Relaxed surfaces of Ga2O3 (R-3c)

Miller indices refer to the conventional cell with roughly a = 5.0 Å, c = 13.4 Å. A slab's termination, or an adsorbate's site, needn't be the most stable one. Unless it was free, the lattice is the bulk crystal's, which may come from another functional.

A (0001) slab (12 Ga and 18 O atoms), relaxed in r2SCAN+rVV10:
30
Lattice="4.9754 0 0 -2.4877 4.3088 0 0 0 26.7466" pbc="T T F"
Ga 0 0 7.673
O 3.209 0.062 7.769
O 0.937 1.499 7.769
O 3.318 2.748 7.769
Ga 0 2.873 8.656
Ga 2.488 1.436 9.008
O -0.774 1.539 10.007
O 1.541 2.869 10.007
O -0.768 4.209 10.007
Ga 0 0 10.881
Ga 0 2.873 11.418
O 0.747 1.313 12.26
O -1.724 3.005 12.26
O 0.977 4.299 12.26
Ga 2.488 1.436 13.05
Ga 0 0 13.696
O 1.741 0.123 14.487
O 3.999 1.446 14.487
O 1.724 2.74 14.487
Ga 0 2.873 15.329
Ga 2.488 1.436 15.866
O 0.768 1.536 16.74
O -1.541 2.876 16.74
O 0.774 4.206 16.74
Ga 0 0 17.739
Ga 0 2.873 18.091
O -0.721 1.375 18.978
O 1.658 2.997 18.978
O -0.937 4.246 18.978
Ga 2.488 1.436 19.073

A (10-17) slab (24 Ga and 36 O atoms), relaxed in r2SCAN+rVV10:
60
Lattice="4.9754 0 0 -2.4877 11.0015 0 0 0 25.3115" pbc="T T F"
O 1.315 3.695 6.964
O -0.915 5.102 7.428
Ga 2.319 4.806 7.94
Ga -0.1 6.567 8.022
O 1.692 6.609 8.093
Ga 0.005 3.344 8.158
O 0.608 1.441 8.406
O -0.92 8.014 8.692
O 3.251 3.101 8.932
O 1.7 9.287 9.211
Ga 2.259 1.574 9.319
Ga 2.496 10.908 9.362
O 0.953 4.395 9.591
Ga 2.5 7.46 9.736
O -0.693 10.732 9.9
O 3.311 5.689 10.113
Ga 0.042 8.95 10.055
O 3.93 0.944 10.52
O 0.824 7.213 10.733
Ga 2.504 4.003 10.792
Ga 0.027 5.463 10.927
O 1.715 2.181 11.044
O -1.491 8.42 11.297
O -0.781 3.697 11.68
Ga 2.502 0.346 11.846
Ga -0.023 1.957 11.824
O 0.766 9.607 11.909
O 1.506 4.895 12.188
O 0.734 0.149 12.524
Ga -0.026 7.893 12.644
Ga 2.514 9.361 12.668
O -0.734 6.104 12.787
O 3.469 1.358 13.124
O 1.722 7.647 13.402
Ga 0.023 4.295 13.488
Ga 2.474 5.906 13.465
O 0.781 2.556 13.632
O -0.997 8.834 14.014
O 3.261 4.071 14.268
Ga -0.027 0.789 14.384
Ga 2.472 2.249 14.519
O 1.664 10.041 14.579
O 1.046 5.309 14.792
O 1.664 0.563 15.199
Ga 2.446 8.304 15.256
O 3.181 6.522 15.412
Ga -0.012 9.793 15.575
O 4.022 1.858 15.721
Ga -0.008 6.345 15.949
Ga 2.717 4.678 15.993
O 0.788 7.967 16.101
O 1.725 3.151 16.379
O -1.567 9.24 16.619
O -0.608 4.812 16.905
Ga -0.005 2.909 17.154
O 0.796 10.645 17.218
Ga -2.388 10.687 17.29
Ga 2.656 1.446 17.372
O 0.915 1.151 17.883
O 3.661 2.558 18.347

A (01-15) slab (20 Ga and 30 O atoms), relaxed in r2SCAN+rVV10:
50
Lattice="4.9754 0 0 2.4877 8.4572 0 0 0 25.0751" pbc="T T F"
O 2.859 4.566 6.749
O 6.966 7.847 6.945
Ga 2.675 6.219 7.462
Ga 4.797 1.032 7.565
O 5.545 2.696 7.87
O 3.095 1.594 8.123
Ga 2.304 3.456 8.056
O 4.347 6.797 8.127
Ga 2.326 0.026 8.757
O 1.729 5.303 8.977
O 0.634 0.613 9.31
O 4 4.163 9.624
Ga 4.994 5.791 9.602
Ga 5.04 2.622 9.816
O 5.73 7.702 10.171
O 1.779 3.037 10.368
Ga 2.505 4.863 10.786
O 3.464 6.553 10.843
Ga 2.457 8.184 10.86
O 4.206 1.642 11.238
O 5.747 5.45 11.499
Ga 2.487 2.156 11.891
O 1.505 0.507 11.984
Ga 4.955 7.283 12.048
O 3.267 4.01 12.386
O 6.684 7.866 12.689
Ga 4.996 4.593 13.027
O 0.983 2.912 13.091
Ga 4.976 1.263 13.184
O 4.204 6.426 13.576
O 3.257 1.776 13.837
Ga 2.518 3.692 14.215
O 6.486 5.324 14.232
Ga 2.47 7.013 14.289
O 0.709 0.382 14.707
O 4.221 4.174 14.904
Ga 2.423 0.797 15.259
Ga 4.957 6.085 15.473
O 5.951 7.713 15.451
O 1.854 2.806 15.765
O 3.247 6.573 16.098
Ga 5.137 3.393 16.318
O 5.604 5.079 16.948
O 4.368 1.825 16.952
Ga 2.672 8.42 17.019
O 1.918 0.723 17.205
Ga 2.666 2.387 17.51
Ga 2.3 5.657 17.613
O 2.984 4.029 18.13
O 7.092 7.31 18.326

A (01-12) slab (12 Ga and 18 O atoms), relaxed in r2SCAN+rVV10:
30
Lattice="4.9754 0 0 0 5.3107 0 0 0 23.3885" pbc="T T F"
O 1.748 0.767 6.992
O 0.74 3.423 6.992
Ga 0.165 1.651 7.405
Ga 2.323 4.307 7.405
O 4.013 0.183 7.972
O 3.45 2.839 7.972
Ga 2.526 1.347 8.783
Ga 4.937 4.002 8.783
O 0.776 2.086 9.218
O 1.712 4.742 9.218
O 3.256 1.191 10.569
O 4.207 3.846 10.569
Ga 0.004 1.953 10.945
Ga 2.484 4.608 10.945
O 0.984 0.487 11.694
O 1.504 3.143 11.694
Ga 2.484 1.677 12.444
Ga 0.004 4.332 12.444
O 4.207 2.439 12.819
O 3.256 5.094 12.819
O 1.712 1.543 14.171
O 0.776 4.199 14.171
Ga 4.937 2.283 14.606
Ga 2.526 4.938 14.606
O 4.013 0.791 15.417
O 3.45 3.446 15.417
Ga 2.323 1.978 15.984
Ga 0.165 4.634 15.984
O 1.748 0.207 16.396
O 0.74 2.862 16.396
